Relaxed crystal structures

Sc2MoC2Cl (P63/mmc), relaxed in r2SCAN:
{"group": "P6_3/mmc", "cell": {"a": 3.226, "c": 17.995}, "sites": [["Cl", "2a", 0, 0, 0], ["Mo", "2b", 0, 0, 0.25], ["Sc", "4f", "1/3", "2/3", 0.116], ["C", "4f", "2/3", "1/3", 0.18]]}

Sc2NI (P63/mmc), relaxed in r2SCAN:
{"group": "P6_3/mmc", "cell": {"a": 3.507, "c": 13.4}, "sites": [["Sc", "4f", "1/3", "2/3", 0.0791], ["N", "2a", 0, 0, 0], ["I", "2d", "1/3", "2/3", 0.75]]}

Sc2NF (P63/mmc), relaxed in r2SCAN:
{"group": "P6_3/mmc", "cell": {"a": 3.229, "c": 11.062}, "sites": [["Sc", "4f", "1/3", "2/3", 0.1008], ["N", "2a", 0, 0, 0], ["F", "2d", "1/3", "2/3", 0.75]]}

Li3Sc2Ir3 (P4/mmm), relaxed in r2SCAN:
{"group": "P4/mmm", "cell": {"a": 3.165, "c": 12.21}, "sites": [["Ir", "1a", 0, 0, 0], ["Sc", "2h", 0.5, 0.5, 0.1359], ["Ir", "2g", 0, 0, 0.2645], ["Li", "2h", 0.5, 0.5, 0.3661], ["Li", "1b", 0, 0, 0.5]]}

Sc4Ir3Hg3 (P4/mmm), relaxed in r2SCAN:
{"group": "P4/mmm", "cell": {"a": 3.157, "c": 18.953}, "sites": [["Ir", "1a", 0, 0, 0], ["Sc", "2h", 0.5, 0.5, 0.087], ["Ir", "2g", 0, 0, 0.1778], ["Sc", "2h", 0.5, 0.5, 0.2625], ["Hg", "2g", 0, 0, 0.3787], ["Hg", "1d", 0.5, 0.5, 0.5]]}

NaSc5Ir4Au2 (P4/mmm), relaxed in r2SCAN:
{"group": "P4/mmm", "cell": {"a": 3.186, "c": 20.936}, "sites": [["Sc", "1a", 0, 0, 0], ["Ir", "2h", 0.5, 0.5, 0.0782], ["Sc", "2g", 0, 0, 0.156], ["Ir", "2h", 0.5, 0.5, 0.2355], ["Sc", "2g", 0, 0, 0.3135], ["Au", "2h", 0.5, 0.5, 0.3977], ["Na", "1b", 0, 0, 0.5]]}

KSc5Ir4Au2 (P4/mmm), relaxed in r2SCAN:
{"group": "P4/mmm", "cell": {"a": 3.203, "c": 21.652}, "sites": [["Sc", "1a", 0, 0, 0], ["Ir", "2h", 0.5, 0.5, 0.0752], ["Sc", "2g", 0, 0, 0.15], ["Ir", "2h", 0.5, 0.5, 0.2264], ["Sc", "2g", 0, 0, 0.3014], ["Au", "2h", 0.5, 0.5, 0.3815], ["K", "1b", 0, 0, 0.5]]}

KSc5Ir4Au2 (P4/mmm), relaxed in PBEsol:
{"group": "P4/mmm", "cell": {"a": 3.179, "c": 21.481}, "sites": [["Sc", "1a", 0, 0, 0], ["Ir", "2h", 0.5, 0.5, 0.0752], ["Sc", "2g", 0, 0, 0.1501], ["Ir", "2h", 0.5, 0.5, 0.2264], ["Sc", "2g", 0, 0, 0.3017], ["Au", "2h", 0.5, 0.5, 0.3811], ["K", "1b", 0, 0, 0.5]]}

NaSc5Ir4Au2 (P4/mmm), relaxed in PBEsol:
{"group": "P4/mmm", "cell": {"a": 3.163, "c": 20.817}, "sites": [["Sc", "1a", 0, 0, 0], ["Ir", "2h", 0.5, 0.5, 0.078], ["Sc", "2g", 0, 0, 0.1558], ["Ir", "2h", 0.5, 0.5, 0.2349], ["Sc", "2g", 0, 0, 0.3131], ["Au", "2h", 0.5, 0.5, 0.3963], ["Na", "1b", 0, 0, 0.5]]}

KSc5Ir4Ag2 (P4/mmm), relaxed in r2SCAN:
{"group": "P4/mmm", "cell": {"a": 3.207, "c": 21.914}, "sites": [["Sc", "1a", 0, 0, 0], ["Ir", "2h", 0.5, 0.5, 0.0743], ["Sc", "2g", 0, 0, 0.1478], ["Ir", "2h", 0.5, 0.5, 0.2241], ["Sc", "2g", 0, 0, 0.2962], ["Ag", "2h", 0.5, 0.5, 0.3807], ["K", "1b", 0, 0, 0.5]]}

KLu2Sc3Ir4Au2 (P4/mmm), relaxed in PBEsol:
{"group": "P4/mmm", "cell": {"a": 3.225, "c": 21.68}, "sites": [["Sc", "1a", 0, 0, 0], ["Ir", "2h", 0.5, 0.5, 0.0733], ["Sc", "2g", 0, 0, 0.1469], ["Ir", "2h", 0.5, 0.5, 0.2202], ["Lu", "2g", 0, 0, 0.3002], ["Au", "2h", 0.5, 0.5, 0.3842], ["K", "1b", 0, 0, 0.5]]}

KLu2Sc3Ir4Au2 (P4/mmm), relaxed in r2SCAN:
{"group": "P4/mmm", "cell": {"a": 3.249, "c": 21.842}, "sites": [["Sc", "1a", 0, 0, 0], ["Ir", "2h", 0.5, 0.5, 0.0734], ["Sc", "2g", 0, 0, 0.147], ["Ir", "2h", 0.5, 0.5, 0.2206], ["Lu", "2g", 0, 0, 0.3], ["Au", "2h", 0.5, 0.5, 0.3844], ["K", "1b", 0, 0, 0.5]]}

KSc3Zr2Os2Ir2Au2 (P4/mmm), relaxed in PBEsol:
{"group": "P4/mmm", "cell": {"a": 3.223, "c": 21.451}, "sites": [["Sc", "1a", 0, 0, 0], ["Ir", "2h", 0.5, 0.5, 0.0746], ["Zr", "2g", 0, 0, 0.1523], ["Os", "2h", 0.5, 0.5, 0.2258], ["Sc", "2g", 0, 0, 0.3024], ["Au", "2h", 0.5, 0.5, 0.3802], ["K", "1b", 0, 0, 0.5]]}

KSc4ZrOsIr3Au2 (P4mm), relaxed in PBEsol:
{"group": "P4mm", "cell": {"a": 3.202, "c": 21.466}, "sites": [["Zr", "1a", 0, 0, 0], ["Os", "1b", 0.5, 0.5, 0.0729], ["Sc", "1a", 0, 0, 0.1496], ["Ir", "1b", 0.5, 0.5, 0.2254], ["Sc", "1a", 0, 0, 0.3001], ["Au", "1b", 0.5, 0.5, 0.3789], ["K", "1a", 0, 0, 0.4976], ["Au", "1b", 0.5, 0.5, 0.6169], ["Sc", "1a", 0, 0, 0.6954], ["Ir", "1b", 0.5, 0.5, 0.771], ["Sc", "1a", 0, 0, 0.8457], ["Ir", "1b", 0.5, 0.5, 0.9218]]}

NaSc5Ir4Ag2 (P4/mmm), relaxed in r2SCAN:
{"group": "P4/mmm", "cell": {"a": 3.187, "c": 21.196}, "sites": [["Sc", "1a", 0, 0, 0], ["Ir", "2h", 0.5, 0.5, 0.0773], ["Sc", "2g", 0, 0, 0.1537], ["Ir", "2h", 0.5, 0.5, 0.2331], ["Sc", "2g", 0, 0, 0.3084], ["Ag", "2h", 0.5, 0.5, 0.3979], ["Na", "1b", 0, 0, 0.5]]}

NaSc5Ir4Ag2 (P4/nmm), relaxed in r2SCAN:
{"group": "P4/nmm", "origin": 2, "cell": {"a": 3.175, "c": 43.336}, "sites": [["Ag", "2c", 0.25, 0.25, 0.0202], ["Sc", "2c", 0.25, 0.25, 0.9331], ["Ir", "2c", 0.25, 0.25, 0.1039], ["Sc", "2c", 0.25, 0.25, 0.857], ["Ir", "2c", 0.25, 0.25, 0.1808], ["Sc", "2c", 0.25, 0.25, 0.7813], ["Ir", "2c", 0.25, 0.25, 0.2568], ["Sc", "2c", 0.25, 0.25, 0.7058], ["Ir", "2c", 0.25, 0.25, 0.3333], ["Sc", "2c", 0.25, 0.25, 0.6298], ["Ag", "2c", 0.25, 0.25, 0.4148], ["Na", "2c", 0.25, 0.25, 0.5359]]}

NaSc5Ir4Ag2 (I4/mmm), relaxed in r2SCAN:
{"group": "I4/mmm", "cell": {"a": 3.178, "c": 87.139}, "sites": [["Na", "4e", 0, 0, 0.0195], ["Sc", "4e", 0, 0, 0.0662], ["Sc", "4e", 0, 0, 0.1039], ["Sc", "4e", 0, 0, 0.1414], ["Sc", "4e", 0, 0, 0.1789], ["Sc", "4e", 0, 0, 0.2167], ["Ir", "4e", 0, 0, 0.3016], ["Ir", "4e", 0, 0, 0.3398], ["Ir", "4e", 0, 0, 0.3775], ["Ir", "4e", 0, 0, 0.4156], ["Ag", "4e", 0, 0, 0.26], ["Ag", "4e", 0, 0, 0.456]]}
